Relaxed surfaces of La5Si4 (P41212)

Miller indices refer to the conventional cell with roughly a = 8.1 Å, c = 15.5 Å. A slab's termination, or an adsorbate's site, needn't be the most stable one. Unless it was free, the lattice is the bulk crystal's, which may come from another functional.

A (221) slab (80 La and 64 Si atoms, net moment 32.3 μB), relaxed in r2SCAN with the first 54 atoms held:
144
Lattice="11.3817 0 0 5.6908 32.0192 0 0 0 28.9203" pbc="T T F"
La 9.285 14.698 12.083
La 11.382 21.855 12.075
La 5.102 7.825 12.239
La 6.537 31.822 12.249
La 7.788 22.671 12.255
Si 7.792 28.869 12.33
Si 3.606 5.08 12.456
La 10.536 7.764 12.489
Si 10.187 24.832 12.523
La 13.603 24.926 12.535
Si 5.547 25.076 12.55
La 11.971 31.792 12.504
Si 6.885 16.816 12.587
La 3.469 16.908 12.609
Si 11.526 17.053 12.647
Si 7.775 6.429 12.7
Si 14.971 30.699 12.661
La 2.19 9.605 13.42
Si 7.775 12.781 14.14
Si 11.526 2.157 14.193
La 3.469 2.302 14.232
Si 9.28 20.531 14.18
Si 6.885 2.394 14.253
La 6.28 19.437 14.336
Si 11.237 26.154 14.291
La 7.912 26.303 14.305
Si 15.878 26.397 14.318
La 10.536 11.446 14.351
Si 3.606 14.13 14.384
Si 13.483 22.36 14.51
La 5.102 11.385 14.601
La 12.228 19.408 14.592
La 13.478 28.558 14.586
La 9.285 4.512 14.758
La 9.192 17.357 14.82
La 5.691 29.374 14.765
La 5.691 5.34 14.875
La 9.285 30.202 14.883
La 12.228 15.306 15.049
La 5.102 23.329 15.039
La 2.097 6.156 15.055
Si 13.483 12.354 15.131
Si 4.496 8.317 15.323
La 7.912 8.41 15.335
Si 11.237 8.56 15.35
La 6.28 15.277 15.304
Si 14.988 20.584 15.257
La 10.536 23.268 15.289
Si 1.195 0.301 15.387
La 9.16 0.392 15.409
Si 5.835 0.538 15.447
Si 9.28 14.183 15.461
Si 7.775 21.933 15.5
La 13.572 25.109 16.22
La 7.889 10.471 7.964
Si 5.802 3.334 8.742
La 9.159 3.369 8.751
La 4.815 12.487 8.814
Si 1.1 3.526 8.853
La 10.756 12.511 8.93
Si 13.433 13.669 8.895
La 11.349 6.42 9.102
Si 9.313 15.242 9.121
La 3.543 5.331 9.259
La 6.451 16.36 9.528
La 7.62 7.09 9.622
Si 7.79 13.369 9.591
La 12.123 16.324 9.637
La 14.697 31.36 9.632
La 3.477 1.49 9.676
Si 10.137 9.383 9.682
Si 5.594 9.587 9.655
Si 6.887 1.499 9.839
Si 11.493 1.554 9.816
La 2.212 9.451 9.811
Si 3.582 15.035 10.105
La 7.934 25.993 10.757
Si 9.3 5.077 11.34
Si 11.217 10.712 11.432
Si 5.933 18.726 11.397
Si 13.522 29.208 11.444
La 7.902 10.821 11.512
Si 4.502 10.877 11.457
La 9.167 18.764 11.505
Si 12.511 18.925 11.511
La 6.29 3.939 11.628
Si 2.068 6.86 11.636
La 16.235 27.959 11.619
La 0.799 3.96 11.844
La 10.775 27.998 11.787
Si 9.283 30.716 11.787
La 13.443 13 11.894
La 5.709 13.855 12.016
La 9.214 1.83 12.078
La 14.965 20.828 12.08
Si 3.581 4.098 16.92
Si 7.725 28.249 16.923
La 2.219 9.758 17.018
La 3.477 17.796 17.029
Si 7.79 5.824 17.089
Si 5.437 9.711 17.11
Si 10.292 9.957 17.078
Si 11.543 17.684 17.06
Si 6.885 17.829 17.121
La 10.55 26.925 17.133
Si 14.963 29.662 17.082
La 7.812 11.925 17.196
La 0.623 3.006 17.264
La 6.575 2.905 17.396
La 5.04 26.88 17.42
La 3.74 13.596 17.481
La 9.321 19.983 17.451
La 5.694 20.816 17.614
La 3.562 0.78 17.713
Si 9.319 4.124 17.763
La 11.453 12.821 17.812
La 13.486 21.659 17.78
La 12.23 30.726 17.774
Si 13.415 27.864 17.901
Si 2.053 5.665 18.025
La 10.648 6.86 17.954
La 4.91 6.841 18.061
La 9.181 15.904 18.132
Si 4.519 23.767 18.141
La 6.302 30.748 18.068
Si 12.604 15.79 18.21
Si 11.249 23.946 18.199
Si 9.261 29.606 18.234
Si 5.788 15.972 18.347
La 7.928 23.826 18.292
Si 3.603 19.507 19.683
La 13.631 25.214 19.768
Si 7.812 21.208 19.882
Si 5.464 25.115 19.909
Si 10.354 25.437 19.905
La 7.839 27.229 19.925
La 12.036 18.442 20.042
La 3.453 16.147 20.213
La 6.564 18.382 20.156
La 11.238 28.396 20.235
Si 9.351 19.499 20.489
Si 13.457 21.078 20.763
La 4.933 22.255 20.829
La 10.678 22.255 20.751

A (102) slab (40 La and 32 Si atoms, net moment 6.1 μB), relaxed in r2SCAN:
72
Lattice="8.048 0 0 0 22.5232 0 0 0 27.3304" pbc="T T F"
Si 5.773 4.346 8.041
La 4.025 2.006 8.7
La 3.309 6.029 8.801
La 5.175 17.399 8.875
Si 4.57 8.752 9.199
La 7.038 6.768 9.356
La 0.948 18.285 9.415
Si 6.503 20.108 9.426
La 1.59 9.455 9.536
Si 6.13 22.484 9.506
La 7.964 2.613 9.572
Si 5.666 14.466 9.592
La 2.509 14.97 9.642
La 4.327 11.778 10.053
Si 6.487 9.695 10.301
Si 5.403 4.223 10.368
Si 7.497 15.778 10.443
La 7.902 12.621 11.043
La 3.919 20.791 10.979
Si 2.422 1.14 11.242
Si 1.392 6.702 11.311
Si 3.338 17.556 11.371
La 0.112 21.591 11.623
La 5.537 1.585 12.05
La 2.927 4.115 12.104
La 4.125 8.086 12.125
La 6.518 18.402 12.083
Si 2.66 13.246 12.271
Si 1.575 18.966 12.31
Si 2.342 10.816 12.362
La 5.056 15.126 12.497
Si 0.596 2.022 12.619
La 7.871 8.964 12.873
La 7.044 4.899 12.97
La 1.02 15.976 13.156
Si 5.677 21.16 13.582
Si 1.653 6.511 13.749
La 5.044 11.695 14.175
La 3.02 0.249 14.361
La 3.847 18.707 14.458
Si 4.62 3.126 14.712
La 1.032 12.545 14.834
Si 5.599 8.705 15.02
Si 6.366 16.855 14.969
Si 6.684 14.425 15.059
La 6.951 1.033 15.226
La 2.494 9.27 15.248
La 0.101 19.585 15.205
La 1.513 3.563 15.28
La 4.136 6.081 15.708
Si 7.362 10.115 15.96
Si 5.416 20.969 16.019
Si 6.446 4.008 16.089
La 3.878 15.051 16.287
La 7.943 6.88 16.351
Si 3.473 11.893 16.887
Si 1.379 0.925 16.962
Si 2.463 17.977 17.029
La 0.303 15.893 17.277
La 6.533 12.701 17.688
Si 1.642 13.205 17.739
La 3.94 2.535 17.758
Si 2.106 5.187 17.824
La 5.614 18.216 17.795
Si 2.479 7.563 17.905
La 4.972 9.386 17.915
La 3.014 20.903 17.975
Si 0.546 18.919 18.132
La 1.151 10.272 18.455
La 7.333 21.643 18.529
La 0.001 3.142 18.63
Si 1.749 0.802 19.29
